Relaxed crystal structures

Ni2V4O9 (Cc), relaxed in r2SCAN+U:
{"group": "Cc", "cell": {"a": 9.607, "b": 4.997, "c": 12.372, "beta": 94.31}, "sites": [["Ni", "4a", 0, 0.0028, 0], ["Ni", "4a", 0.169, 0.503, 0.8275], ["V", "4a", 0.1046, 0.4938, 0.0916], ["V", "4a", 0.2715, 0.0031, 0.4302], ["V", "4a", 0.3359, -0.001, 0.6642], ["V", "4a", 0.4394, 0.5002, 0.7685], ["O", "4a", 0.0192, 0.336, 0.7273], ["O", "4a", 0.0845, 0.1292, 0.3529], ["O", "4a", 0.1436, 0.3206, 0.9722], ["O", "4a", 0.1897, 0.1653, 0.5664], ["O", "4a", 0.2552, 0.3584, 0.1887], ["O", "4a", 0.3102, 0.1914, 0.7981], ["O", "4a", 0.3555, 0.3313, 0.3942], ["O", "4a", 0.4206, 0.1416, 0.0284], ["O", "4a", 0.4731, 0.3005, 0.6389]]}

NiFe2O4 (Imma), relaxed in r2SCAN+U:
{"group": "Imma", "cell": {"a": 5.931, "b": 5.904, "c": 8.333}, "sites": [["Ni", "4a", 0, 0, 0], ["Fe", "4c", 0.25, 0.25, 0.25], ["Fe", "4e", 0, 0.25, 0.6211], ["O", "8h", 0, 0.0145, 0.2481], ["O", "8i", 0.2411, 0.25, 0.0095]]}

Bi2NiO6 (P42/mnm), relaxed in r2SCAN+U:
{"group": "P4_2/mnm", "cell": {"a": 4.83, "c": 9.727}, "sites": [["Bi", "4e", 0, 0, 0.3329], ["Ni", "2a", 0, 0, 0], ["O", "4f", 0.3012, 0.3012, 0], ["O", "8j", 0.309, 0.309, 0.3366]]}

Mg3NiO4 (Pm-3m), relaxed in r2SCAN+U:
{"group": "Pm-3m", "cell": {"a": 4.201}, "sites": [["Mg", "3c", 0, 0.5, 0.5], ["Ni", "1a", 0, 0, 0], ["O", "1b", 0.5, 0.5, 0.5], ["O", "3d", 0.5, 0, 0]]}

NiFe2O4 (P4122), relaxed in r2SCAN+U:
{"group": "P4_122", "cell": {"a": 5.909, "c": 8.357}, "sites": [["Ni", "4a", 0, 0.2478, 0], ["Fe", "4b", 0.5, 0.2424, 0], ["Fe", "4c", 0.2503, 0.2503, 0.375], ["O", "8d", 0.9882, 0.2548, 0.247], ["O", "8d", 0.5111, 0.2555, 0.2416]]}
